Relaxed point defects in Pb5Zr2Ti3O15 (Pmm2)

Each is one defect in a periodic cell, named by the atoms that it adds and removes. Nearby atoms may have rearranged, and its site needn't be the most stable one. Unless it was free, the lattice is the bulk crystal's, which may come from another functional.

One interstitial Ag atom (AgO75Pb25Ti15Zr10, atomic moments summing to 0.7 μB), relaxed in r2SCAN:
126
Lattice="7.9721 0 -4.3555 3.986 0 8.711 3.986 -19.749 0" pbc="T T T"
O 7.985 -2.246 -2.951
O 11.933 -17.519 -2.913
O 9.946 -11.763 -2.87
O 9.972 -7.973 -2.855
O 10.148 -19.742 -2.764
O 9.949 -15.56 -2.799
O 7.957 -13.673 -2.8
O 7.968 -9.867 -2.801
O 7.951 -6.093 -2.819
Zr 6.01 -2.086 -2.564
Zr 9.96 -17.675 -2.453
Ti 9.969 -6.06 -2.45
Ti 9.939 -13.669 -2.403
Ti 9.954 -9.872 -2.421
Ti 5.963 -6.089 -2.418
Pb 4.069 -0.194 -0.764
O 5.976 -13.658 -0.655
O 5.973 -9.866 -0.668
O 9.97 -9.885 -0.66
O 5.974 -6.112 -0.656
O 9.994 -6.012 -0.68
O 9.943 -13.643 -0.643
O 9.958 -17.824 -0.457
O 9.96 -2.135 -0.513
O 2.17 -1.932 -0.49
O 5.861 -1.884 -0.524
O 5.99 -17.763 -0.447
Pb 11.981 -19.736 -0.086
Pb 8.029 -4.188 -0.065
Pb 4.013 -19.649 0.007
Pb 7.966 -15.553 -0.003
Pb 12.021 -15.555 -0.046
Pb 3.922 -15.541 -0.011
Pb 3.968 -11.765 -0.031
Pb 7.968 -11.777 -0.041
Pb 11.954 -11.767 -0.044
Pb 3.986 -7.978 -0.041
Pb 7.958 -7.985 -0.046
Pb 4 -4.179 -0.031
O 1.923 -4.209 1.433
O 6.079 -4.194 1.444
O 7.979 -2.217 1.399
O 11.986 -17.482 1.469
O 5.909 -15.536 1.477
O 10.018 -15.544 1.458
O 7.97 -13.703 1.542
O 11.986 -13.671 1.548
O 5.985 -11.769 1.491
O 9.968 -11.778 1.496
O 7.975 -9.867 1.547
O 11.962 -9.879 1.535
O 5.982 -7.97 1.492
O 9.987 -7.98 1.472
O 8.006 -6.09 1.522
O 3.994 -6.035 1.543
O 9.988 -4.186 1.505
O 13.898 -19.746 1.601
O 3.965 -13.65 1.561
O 3.985 -9.877 1.554
O 5.608 -19.737 1.741
O 7.97 -17.335 1.658
O 4 -2.522 1.676
O 10.395 -19.741 1.794
Zr 10.002 -17.623 1.85
Ag 7.987 -19.708 1.946
Zr 5.943 -17.616 1.902
Zr 13.93 -17.625 1.933
Ti 5.964 -13.672 1.922
Ti 9.98 -13.685 1.923
Ti 5.972 -9.871 1.926
Ti 9.96 -9.878 1.92
Ti 5.997 -6.05 1.908
Ti 9.969 -6.087 1.924
Zr 1.987 -2.098 1.871
Zr 5.997 -2.1 1.87
Zr 9.918 -2.117 1.93
O 5.995 -13.703 3.69
O 9.968 -13.717 3.687
O 13.956 -13.677 3.711
O 5.98 -9.879 3.687
O 9.97 -9.873 3.681
O 9.956 -6.07 3.69
O 6.009 -6.018 3.673
O 10.088 -17.701 3.847
O 5.934 -17.629 3.872
O 13.927 -17.63 3.89
O 9.899 -2.13 3.884
O 6.076 -2.047 3.857
Pb 11.669 -19.703 4.132
Pb 7.958 -15.582 4.312
Pb 11.943 -15.61 4.345
Pb 7.971 -11.774 4.31
Pb 11.949 -11.78 4.32
Pb 3.984 -7.978 4.305
Pb 7.965 -7.981 4.303
Pb 11.954 -7.994 4.315
Pb 7.956 -4.196 4.323
Pb 11.926 -4.242 4.325
Pb 3.919 -4.147 4.274
Pb 3.927 -0.006 4.625
O 5.992 -11.771 5.842
O 9.966 -11.772 5.834
O 5.977 -7.977 5.817
O 9.95 -7.986 5.831
O 9.937 -19.745 5.9
O 7.97 -17.68 5.853
O 11.955 -17.619 5.89
O 6.028 -15.552 5.872
O 9.949 -15.582 5.9
O 7.982 -13.663 5.897
O 7.97 -9.877 5.897
O 3.994 -6.076 5.891
O 7.962 -6.084 5.893
O 5.983 -4.172 5.902
O 9.948 -4.195 5.89
O 3.967 -2.06 5.874
O 7.974 -2.068 5.891
Zr 5.983 -2.139 6.247
Zr 9.973 -17.63 6.305
Ti 5.984 -13.664 6.302
Ti 9.952 -13.671 6.295
Ti 5.974 -9.874 6.274
Ti 9.953 -9.874 6.28
Ti 5.963 -6.084 6.283
O 5.978 -9.863 8.036
O 5.968 -6.107 8.044

One interstitial Ag atom (AgO75Pb25Ti15Zr10, charge +2, atomic moments summing to 0.9 μB), loosely relaxed in r2SCAN:
126
Lattice="7.9721 0 -4.3555 3.986 0 8.711 3.986 -19.749 0" pbc="T T T"
O 11.883 -17.635 -2.962
O 9.951 -15.56 -2.852
O 7.925 -2.102 -2.871
O 7.962 -13.667 -2.763
O 9.959 -11.765 -2.831
O 7.969 -9.857 -2.77
O 9.955 -7.967 -2.846
O 7.972 -6.041 -2.793
O 5.945 0 -2.804
Zr 9.912 -17.654 -2.48
Zr 5.93 -2.085 -2.471
Ti 9.946 -13.678 -2.403
Ti 9.958 -9.867 -2.399
Ti 5.968 -6.07 -2.415
Ti 9.969 -6.066 -2.431
O 9.981 -6.037 -0.656
O 5.999 -13.682 -0.582
O 9.953 -13.69 -0.636
O 5.986 -9.844 -0.622
O 9.972 -9.847 -0.636
O 5.952 -6.051 -0.647
O 10.027 -2.008 -0.552
O 6.016 -17.626 -0.492
O 9.91 -17.635 -0.509
O 2.163 -2.085 -0.453
O 5.768 -2.063 -0.487
Pb 3.89 -15.532 -0.055
Pb 12.076 -15.527 -0.083
Pb 3.997 -4.293 -0.102
Pb 8.049 -4.248 -0.055
Pb 4.017 -0.147 -0.087
Pb 8.205 -0.027 -0.112
Pb 7.999 -15.529 -0.047
Pb 7.978 -11.751 -0.031
Pb 3.956 -11.749 -0.02
Pb 11.968 -11.739 -0.039
Pb 3.981 -8.009 -0.026
Pb 7.971 -7.994 -0.023
O 12.035 -17.563 1.354
O 8.017 -2.177 1.366
O 7.981 -17.716 1.523
O 5.972 -15.572 1.507
O 9.964 -15.566 1.492
O 7.98 -13.683 1.545
O 11.971 -13.672 1.549
O 5.978 -11.761 1.49
O 9.978 -11.763 1.48
O 5.991 -7.964 1.507
O 9.961 -7.96 1.516
O 2.032 -4.172 1.512
O 5.937 -4.176 1.483
O 9.985 -4.18 1.506
O 1.859 -0.006 1.486
O 6.137 -0.008 1.477
Zr 10.077 -17.697 1.647
O 3.98 -13.675 1.553
O 3.983 -9.86 1.58
O 7.978 -9.867 1.569
O 11.959 -9.855 1.57
O 3.986 -6.083 1.551
O 7.974 -6.034 1.555
O 9.844 -0.013 1.593
Zr 5.886 -17.696 1.668
Zr 6.044 -2.109 1.749
O 3.996 -1.813 1.676
Zr 1.946 -2.108 1.766
Zr 13.974 -17.672 1.907
Ti 5.957 -13.68 1.872
Ti 9.981 -13.68 1.88
Ti 5.976 -9.872 1.934
Ti 9.955 -9.872 1.94
Ti 5.967 -6.068 1.927
Zr 9.966 -2.086 1.929
Ti 9.957 -6.069 1.956
Ag 8.002 -17.784 3.717
O 5.885 -17.723 3.75
O 10.121 -17.712 3.745
O 6.006 -13.677 3.665
O 9.948 -13.672 3.666
O 13.939 -13.664 3.748
O 5.994 -9.873 3.702
O 9.954 -9.882 3.706
O 5.96 -6.035 3.697
O 9.984 -6.035 3.721
O 13.946 -17.71 3.85
O 5.964 -2.031 3.787
O 9.999 -2.059 3.877
Pb 4.019 -0.758 3.996
Pb 11.83 -19.715 4.278
Pb 11.874 -15.578 4.32
Pb 7.978 -15.07 4.264
Pb 7.971 -11.636 4.349
Pb 3.978 -7.998 4.332
Pb 7.957 -7.974 4.342
Pb 11.949 -7.99 4.339
Pb 4.003 -4.306 4.327
Pb 7.93 -4.187 4.327
Pb 11.869 -4.225 4.326
Pb 11.747 -0.024 4.296
Pb 11.936 -11.76 4.352
O 7.954 -2.15 5.742
O 11.936 -17.598 5.764
O 7.992 -17.663 5.872
O 6.01 -15.533 5.874
O 9.964 -15.543 5.874
O 5.963 -11.754 5.872
O 9.982 -11.76 5.895
O 7.974 -9.855 5.941
O 5.984 -7.964 5.869
O 9.965 -7.965 5.862
O 3.991 -6.066 5.927
O 7.968 -6.053 5.918
O 5.986 -4.173 5.874
O 9.952 -4.176 5.868
O 4.008 -2.122 5.866
O 7.98 -13.594 5.975
O 6.13 -0.013 5.976
Zr 9.976 -17.683 6.275
Ti 5.945 -13.653 6.345
Ti 5.956 -9.864 6.321
Ti 9.974 -9.867 6.329
Ti 5.978 -6.067 6.314
Zr 6.014 -2.076 6.298
Ti 9.993 -13.667 6.366
O 5.966 -9.864 8.082
O 5.999 -6.049 8.079

One interstitial Li atom (LiO75Pb25Ti15Zr10, charge +1), loosely relaxed in r2SCAN:
126
Lattice="7.9721 0 -4.3555 3.986 0 8.711 3.986 -19.749 0" pbc="T T T"
O 11.903 -17.614 -2.887
O 9.93 -15.584 -2.857
O 9.953 -7.976 -2.858
O 7.969 -13.674 -2.801
O 9.971 -11.779 -2.849
O 7.975 -9.875 -2.794
O 7.98 -6.03 -2.793
O 7.934 -2.194 -2.826
O 6.005 0.002 -2.818
Zr 9.909 -17.679 -2.453
Zr 5.932 -2.054 -2.467
Ti 9.955 -13.693 -2.428
Ti 9.961 -9.873 -2.414
Ti 5.97 -6.07 -2.425
Ti 9.964 -6.061 -2.437
O 9.936 -13.707 -0.661
O 9.971 -9.866 -0.651
O 5.944 -6.059 -0.657
O 9.981 -6.052 -0.666
O 6.029 -13.689 -0.621
O 5.989 -9.868 -0.65
O 5.996 -17.696 -0.504
O 9.859 -17.685 -0.488
O 2.142 -2.082 -0.453
O 5.814 -2.06 -0.488
O 10.091 -2.043 -0.547
Pb 12.078 -19.732 -0.06
Pb 7.978 -15.541 -0.051
Pb 3.989 -4.315 -0.12
Pb 8.035 -4.223 -0.056
Pb 3.877 -0.008 -0.063
Pb 3.897 -15.626 -0.046
Pb 12.015 -15.566 -0.048
Pb 3.972 -11.778 -0.024
Pb 7.973 -11.762 -0.042
Pb 11.957 -11.759 -0.035
Pb 3.98 -8.012 -0.036
Pb 7.971 -7.989 -0.025
O 12.019 -17.558 1.372
O 8.01 -2.225 1.383
O 6.014 -15.592 1.495
O 9.947 -15.582 1.493
O 7.981 -13.683 1.525
O 5.976 -11.779 1.488
O 9.979 -11.777 1.483
O 6.002 -7.98 1.497
O 9.955 -7.969 1.509
O 3.992 -6.117 1.529
O 7.969 -6.033 1.543
O 2.103 -4.171 1.524
O 5.897 -4.175 1.497
O 10 -4.192 1.482
O 1.797 -0.001 1.481
O 6.286 -0.008 1.541
O 3.986 -13.706 1.555
O 11.959 -13.692 1.552
O 3.988 -9.876 1.565
O 7.979 -9.882 1.561
O 11.959 -9.871 1.556
O 9.826 -0.029 1.611
O 7.98 -17.862 1.682
Zr 6.011 -2.093 1.734
O 3.992 -1.689 1.671
Zr 5.94 -17.683 1.829
Zr 10.022 -17.701 1.775
Zr 14.008 -17.695 1.826
Zr 1.957 -2.104 1.782
Ti 5.962 -13.698 1.886
Ti 9.956 -13.691 1.905
Ti 5.978 -9.88 1.932
Ti 9.959 -9.879 1.936
Ti 5.964 -6.071 1.924
Ti 9.968 -6.067 1.942
Zr 9.965 -2.088 1.921
O 6.026 -13.704 3.665
O 9.927 -13.691 3.679
O 13.943 -13.687 3.734
O 5.985 -9.88 3.697
O 9.967 -9.886 3.698
O 5.957 -6.066 3.69
O 9.983 -6.028 3.708
Li 8.014 -17.825 3.797
O 10.002 -17.768 3.782
O 6.03 -17.704 3.809
O 14.043 -17.679 3.807
O 5.913 -2 3.779
O 10.014 -2.174 3.869
Pb 4.001 -0.639 4.014
Pb 11.753 -19.672 4.234
Pb 15.81 -19.649 4.311
Pb 11.911 -15.604 4.312
Pb 7.956 -15.256 4.321
Pb 11.945 -11.764 4.332
Pb 7.973 -11.705 4.334
Pb 3.985 -7.989 4.318
Pb 7.955 -7.974 4.328
Pb 11.958 -7.975 4.333
Pb 3.994 -4.259 4.315
Pb 7.957 -4.16 4.32
Pb 11.827 -4.147 4.323
O 7.998 -17.607 5.728
O 11.936 -17.637 5.737
O 7.953 -2.152 5.738
O 9.978 -7.97 5.847
O 4.008 -2.114 5.848
O 9.992 -15.56 5.875
O 6.003 -15.54 5.862
O 7.981 -13.644 5.932
O 5.969 -11.773 5.861
O 9.975 -11.772 5.868
O 7.975 -9.868 5.921
O 5.983 -7.977 5.85
O 3.993 -6.082 5.918
O 7.97 -6.07 5.9
O 5.986 -4.178 5.869
O 9.929 -4.183 5.869
O 6.105 -0.024 5.975
Zr 9.937 -17.692 6.228
Ti 5.945 -13.674 6.329
Ti 10 -13.682 6.328
Ti 5.967 -9.873 6.3
Ti 9.97 -9.875 6.301
Ti 5.977 -6.068 6.296
Zr 6.011 -2.083 6.297
O 5.972 -9.875 8.061
O 6.028 -6.065 8.06

One interstitial Cl atom (ClO75Pb25Ti15Zr10, charge -1), loosely relaxed in r2SCAN:
126
Lattice="7.9721 0 -4.3555 3.986 0 8.711 3.986 -19.749 0" pbc="T T T"
Zr 9.978 -18.097 -2.971
O 11.95 -17.65 -2.962
O 9.958 -15.525 -2.919
O 7.977 -2.096 -2.913
O 7.976 -13.634 -2.767
O 9.963 -11.755 -2.814
O 7.972 -9.832 -2.775
O 9.954 -7.949 -2.844
O 7.966 -6.04 -2.725
O 5.952 -4.138 -2.735
Zr 5.992 -1.814 -2.608
Ti 9.962 -13.712 -2.369
Ti 9.952 -9.858 -2.388
Ti 5.961 -6.01 -2.353
Ti 9.937 -6.038 -2.382
O 9.909 -19.722 -1.593
Cl 9.974 -17.232 -0.57
O 9.923 -13.742 -0.595
O 6.026 -13.635 -0.632
O 5.986 -9.829 -0.624
O 9.952 -9.837 -0.625
O 10.022 -6.088 -0.621
O 5.968 -6.011 -0.582
O 6.033 -17.717 -0.474
O 6.251 -2.224 -0.498
O 9.887 -2.075 -0.454
O 1.974 -2.031 -0.501
Pb 7.78 -4.044 -0.149
Pb 7.771 -0.221 -0.13
Pb 8.001 -19.684 -0.028
Pb 3.88 -15.615 -0.02
Pb 7.843 -15.398 0.043
Pb 12.153 -15.445 -0.042
Pb 3.963 -11.749 0.02
Pb 7.965 -11.731 0.012
Pb 11.922 -11.728 0.026
Pb 3.953 -7.951 -0.004
Pb 7.952 -7.948 0.005
Pb 3.934 -4.195 -0.01
O 3.966 -2.031 1.43
O 9.974 -19.712 1.536
O 5.946 -11.731 1.526
O 9.954 -11.735 1.52
O 5.969 -7.953 1.521
O 9.961 -7.947 1.54
O 9.992 -4.182 1.461
O 7.954 -17.723 1.557
O 11.907 -17.486 1.647
O 5.968 -15.543 1.626
O 11.933 -13.667 1.621
O 3.984 -13.637 1.624
O 7.928 -13.575 1.613
O 11.952 -9.85 1.6
O 3.971 -9.842 1.59
O 7.962 -9.839 1.598
O 3.983 -6.056 1.559
O 7.956 -6.064 1.624
O 2.05 -4.151 1.588
O 5.946 -4.153 1.571
O 7.951 -2.063 1.641
O 5.883 -19.74 1.654
O 10.086 -0.002 1.694
Zr 13.915 -17.704 1.788
O 9.782 -15.531 1.793
Zr 5.956 -17.665 1.934
Ti 9.902 -6.023 1.931
Zr 1.984 -2.063 1.929
Zr 5.924 -2.093 1.899
Zr 9.964 -2.095 1.886
Ti 9.966 -13.665 2.023
Ti 5.948 -13.635 1.991
Ti 5.959 -9.845 1.975
Ti 9.953 -9.844 1.976
Ti 5.97 -6.057 1.975
Zr 9.932 -17.602 2.065
O 13.959 -13.665 3.724
O 5.966 -9.843 3.734
O 9.954 -9.85 3.738
O 5.933 -6.086 3.734
O 9.936 -5.94 3.714
O 13.963 -17.324 3.758
O 5.952 -13.626 3.764
O 9.944 -13.561 3.784
O 9.983 -2.548 3.823
O 5.929 -17.557 3.915
O 5.913 -1.934 3.87
O 9.882 -17.783 3.985
Pb 7.664 -0.1 4.098
Pb 12.123 -15.576 4.308
Pb 3.933 -4.226 4.337
Pb 8.128 -4.152 4.31
Pb 11.843 -4.106 4.321
Pb 8.001 -15.553 4.395
Pb 8.006 -11.732 4.351
Pb 11.963 -11.748 4.361
Pb 3.968 -7.94 4.355
Pb 7.961 -7.942 4.37
Pb 11.948 -7.93 4.37
Pb 3.979 -0.028 4.401
O 10.013 -0.12 4.731
O 11.972 -17.743 5.734
O 3.993 -2.108 5.837
O 7.973 -1.968 5.766
O 7.983 -17.579 5.89
O 6.022 -15.503 5.864
O 9.984 -15.544 5.925
O 7.986 -13.624 5.946
O 5.963 -11.739 5.886
O 9.972 -11.724 5.893
O 5.98 -7.955 5.888
O 9.973 -7.933 5.875
O 3.996 -6.046 5.927
O 5.989 -4.163 5.912
O 9.855 -19.747 5.97
O 7.971 -9.838 5.951
O 7.981 -6.067 5.958
Zr 5.992 -2.129 6.238
Zr 10 -17.614 6.254
Ti 6.016 -13.635 6.314
Ti 10.002 -13.643 6.309
Ti 5.968 -9.845 6.325
Ti 9.958 -9.829 6.328
Ti 5.976 -6.041 6.318
O 5.975 -9.848 8.087
O 6.02 -6.046 8.084
Pb 4.391 -0.033 8.402

One interstitial Cl atom (ClO75Pb25Ti15Zr10, charge +1), loosely relaxed in r2SCAN:
126
Lattice="7.9721 0 -4.3555 3.986 0 8.711 3.986 -19.749 0" pbc="T T T"
O 11.967 -17.562 -2.869
O 9.968 -7.957 -2.857
O 9.919 -15.565 -2.777
O 8.002 -13.637 -2.815
O 9.988 -11.753 -2.844
O 7.984 -9.851 -2.79
O 7.976 -6.052 -2.775
O 7.971 -2.121 -2.824
O 6.106 -0.034 -2.708
Zr 5.922 -2.16 -2.579
Zr 9.997 -17.674 -2.412
Ti 9.984 -13.655 -2.41
Ti 9.967 -9.866 -2.412
Ti 5.986 -6.087 -2.407
Ti 9.952 -6.065 -2.39
O 5.867 -17.57 -0.65
O 6.027 -13.583 -0.697
O 5.977 -9.875 -0.662
O 9.977 -13.657 -0.639
O 9.988 -9.853 -0.649
O 5.988 -6.063 -0.642
O 9.956 -6.063 -0.624
O 1.983 -2.242 -0.48
O 5.966 -2.076 -0.542
O 9.974 -1.929 -0.485
O 10.162 -17.774 -0.435
Pb 7.559 -0.43 -0.259
Pb 3.936 -15.516 -0.058
Pb 8.063 -15.448 -0.106
Pb 4.009 -0.132 -0.079
Pb 11.95 -15.543 0.026
Pb 11.958 -11.77 -0.017
Pb 4.001 -11.746 -0.041
Pb 7.976 -11.745 -0.041
Pb 3.977 -7.986 -0.029
Pb 7.965 -7.999 -0.021
Pb 3.924 -4.201 -0.021
Pb 7.963 -4.241 -0.019
O 6.04 -15.49 1.214
Zr 5.994 -17.666 1.345
O 8.015 -17.748 1.327
O 2.003 -0.032 1.311
O 3.988 -13.691 1.542
O 7.997 -13.638 1.524
O 5.973 -11.767 1.497
O 9.992 -11.763 1.507
O 5.984 -7.978 1.497
O 9.972 -7.965 1.508
O 5.979 -4.19 1.545
O 9.95 -4.169 1.493
O 3.997 -2.067 1.454
O 7.948 -2.123 1.483
O 5.988 -0.068 1.505
O 9.89 -15.573 1.563
O 11.97 -13.69 1.589
O 3.992 -9.853 1.56
O 7.976 -9.868 1.577
O 11.964 -9.864 1.564
O 3.985 -6.073 1.577
O 7.966 -6.062 1.552
O 2.023 -4.166 1.571
O 12.015 -17.436 1.724
Zr 10.002 -17.701 1.82
O 14.075 -19.737 1.88
Ti 5.989 -13.691 1.873
Ti 5.972 -9.879 1.945
Ti 9.962 -9.872 1.947
Ti 5.951 -6.092 1.944
Ti 9.952 -6.062 1.938
Zr 5.964 -2.153 1.947
Zr 1.995 -2.05 1.892
Zr 9.945 -2.029 1.882
Ti 9.976 -13.672 1.964
Zr 13.976 -17.683 2.121
O 6.086 -16.777 3.309
O 6.003 -13.772 3.645
O 13.943 -13.688 3.746
O 9.998 -13.638 3.723
O 5.976 -9.87 3.708
O 9.973 -9.855 3.708
O 6.007 -6.079 3.71
O 9.927 -6.043 3.702
O 9.989 -17.935 3.832
Cl 5.686 -18.303 3.9
O 10.067 -2.102 3.883
O 5.923 -1.955 3.892
O 14.019 -17.677 4.037
Pb 11.84 -19.665 4.333
Pb 7.96 -15.465 4.311
Pb 7.958 -11.753 4.325
Pb 11.966 -11.751 4.313
Pb 3.972 -7.996 4.336
Pb 7.964 -8.005 4.319
Pb 11.962 -7.981 4.33
Pb 7.962 -4.308 4.29
Pb 11.999 -4.165 4.316
Pb 4.185 -0.185 4.296
Pb 11.783 -0.157 4.259
Pb 12.003 -15.522 4.353
Pb 3.926 -4.196 4.357
O 7.911 -17.57 5.708
O 10.036 -15.553 5.844
O 9.983 -11.742 5.815
O 9.971 -7.969 5.849
O 6.003 -4.191 5.821
O 3.979 -2.17 5.837
O 7.941 -2.039 5.807
O 11.961 -17.764 5.864
O 6.046 -15.553 5.919
O 7.99 -13.632 5.946
O 5.976 -11.778 5.858
O 7.971 -9.872 5.916
O 5.973 -7.97 5.873
O 7.97 -6.079 5.897
O 3.986 -6.042 5.922
O 9.927 -4.208 5.863
O 5.92 -0.029 5.974
Zr 9.913 -17.633 6.086
Ti 5.986 -13.687 6.333
Ti 9.977 -13.644 6.26
Ti 5.972 -9.876 6.299
Ti 9.968 -9.87 6.286
Ti 5.971 -6.072 6.288
Zr 5.974 -2.133 6.274
O 5.988 -9.859 8.061
O 5.994 -6.008 8.059

One interstitial Cl atom (ClO75Pb25Ti15Zr10, atomic moments summing to 0.9 μB), loosely relaxed in r2SCAN:
126
Lattice="7.9721 0 -4.3555 3.986 0 8.711 3.986 -19.749 0" pbc="T T T"
O 11.955 -17.671 -2.987
O 10.003 -11.773 -2.853
O 6.037 -0.036 -2.856
O 8.014 -13.634 -2.829
O 7.986 -9.879 -2.806
O 9.97 -7.972 -2.841
O 7.975 -6.061 -2.761
O 5.969 -4.194 -2.765
O 7.988 -2.117 -2.846
O 9.917 -15.578 -2.742
Zr 9.983 -17.693 -2.46
Zr 5.986 -2.106 -2.469
Ti 9.982 -13.651 -2.408
Ti 9.964 -9.878 -2.408
Ti 5.977 -6.094 -2.373
Ti 9.937 -6.067 -2.399
O 6.002 -13.425 -0.769
O 5.978 -9.945 -0.684
O 6.016 -17.945 -0.591
O 9.949 -13.647 -0.636
O 9.969 -9.868 -0.647
O 5.973 -6.108 -0.614
O 9.97 -6.075 -0.633
O 10.102 -17.859 -0.475
O 1.994 -2.104 -0.47
O 6.038 -1.971 -0.484
O 10.069 -1.969 -0.457
Pb 3.748 -15.516 -0.218
Pb 8.193 -15.485 -0.193
Pb 7.879 -19.74 -0.078
Pb 7.66 -0.108 -0.09
Pb 11.964 -15.612 0.018
Pb 4.074 -11.785 -0.037
Pb 7.9 -11.792 -0.012
Pb 11.953 -11.777 -0.029
Pb 3.974 -7.998 -0.012
Pb 7.966 -8.014 -0.013
Pb 3.915 -4.228 0.004
Pb 8.002 -4.213 -0.01
O 5.982 -15.507 0.67
O 8.004 -17.683 1.342
Zr 5.984 -17.498 1.438
O 1.995 -0.012 1.427
O 9.927 -15.589 1.534
O 5.971 -11.801 1.528
O 5.985 -7.996 1.512
O 9.961 -7.971 1.504
O 7.975 -6.064 1.548
O 5.97 -4.203 1.48
O 9.974 -4.197 1.476
O 7.989 -2.183 1.495
O 3.997 -2.078 1.487
O 11.958 -17.605 1.571
O 4.005 -13.75 1.557
O 7.938 -13.747 1.566
O 11.931 -13.681 1.578
O 9.937 -11.795 1.588
O 3.996 -9.87 1.579
O 7.963 -9.871 1.594
O 11.95 -9.868 1.578
O 3.984 -6.079 1.559
O 2.03 -4.165 1.57
O 6.013 -0.033 1.665
Zr 9.956 -17.685 1.926
Ti 5.967 -6.099 1.93
Ti 9.963 -6.066 1.936
Zr 5.991 -2.154 1.861
Zr 9.971 -2.059 1.924
Zr 2.009 -2.045 1.92
Ti 5.964 -13.808 1.997
Ti 9.953 -13.695 1.992
Ti 5.966 -9.91 1.966
Ti 9.953 -9.884 1.957
O 9.96 -0.025 2
Zr 13.922 -17.745 2.098
O 5.982 -15.726 2.664
O 13.93 -13.744 3.686
O 5.969 -9.91 3.732
O 9.976 -9.818 3.713
O 5.984 -6.064 3.693
O 9.952 -6.011 3.707
O 9.974 -13.738 3.753
O 5.951 -13.473 3.765
Cl 6.069 -18.179 3.869
O 9.904 -17.71 3.908
O 10.011 -2.299 3.895
O 5.927 -2.104 3.852
O 13.857 -17.524 4.009
Pb 4.212 -0.409 4.164
Pb 7.895 -11.774 4.292
Pb 11.98 -11.752 4.303
Pb 3.965 -7.998 4.339
Pb 7.965 -7.985 4.328
Pb 11.957 -7.985 4.337
Pb 3.98 -4.225 4.344
Pb 8.032 -4.214 4.315
Pb 11.905 -4.137 4.339
Pb 7.938 -15.598 4.373
Pb 11.946 -15.567 4.375
Pb 7.988 -0.021 4.374
O 9.969 -11.744 5.739
O 5.932 -15.581 5.827
O 7.983 -2.058 5.822
O 11.962 -17.804 5.897
O 7.963 -13.7 5.908
O 5.968 -11.768 5.912
O 7.964 -9.865 5.918
O 5.979 -7.973 5.855
O 9.978 -7.977 5.855
O 3.999 -6.07 5.931
O 7.987 -6.086 5.92
O 6.014 -4.199 5.884
O 4.007 -2.162 5.862
O 5.939 -0.069 5.875
O 10.082 -15.585 5.979
Zr 9.919 -17.703 6.137
O 7.919 -17.457 6.063
Ti 9.966 -13.65 6.215
Ti 5.937 -13.689 6.26
Ti 5.972 -9.87 6.313
Ti 9.951 -9.892 6.257
Ti 5.988 -6.08 6.309
Zr 6.005 -2.145 6.29
O 5.974 -9.835 8.072
O 6.021 -6.056 8.076
Pb 4.067 -0.09 8.653
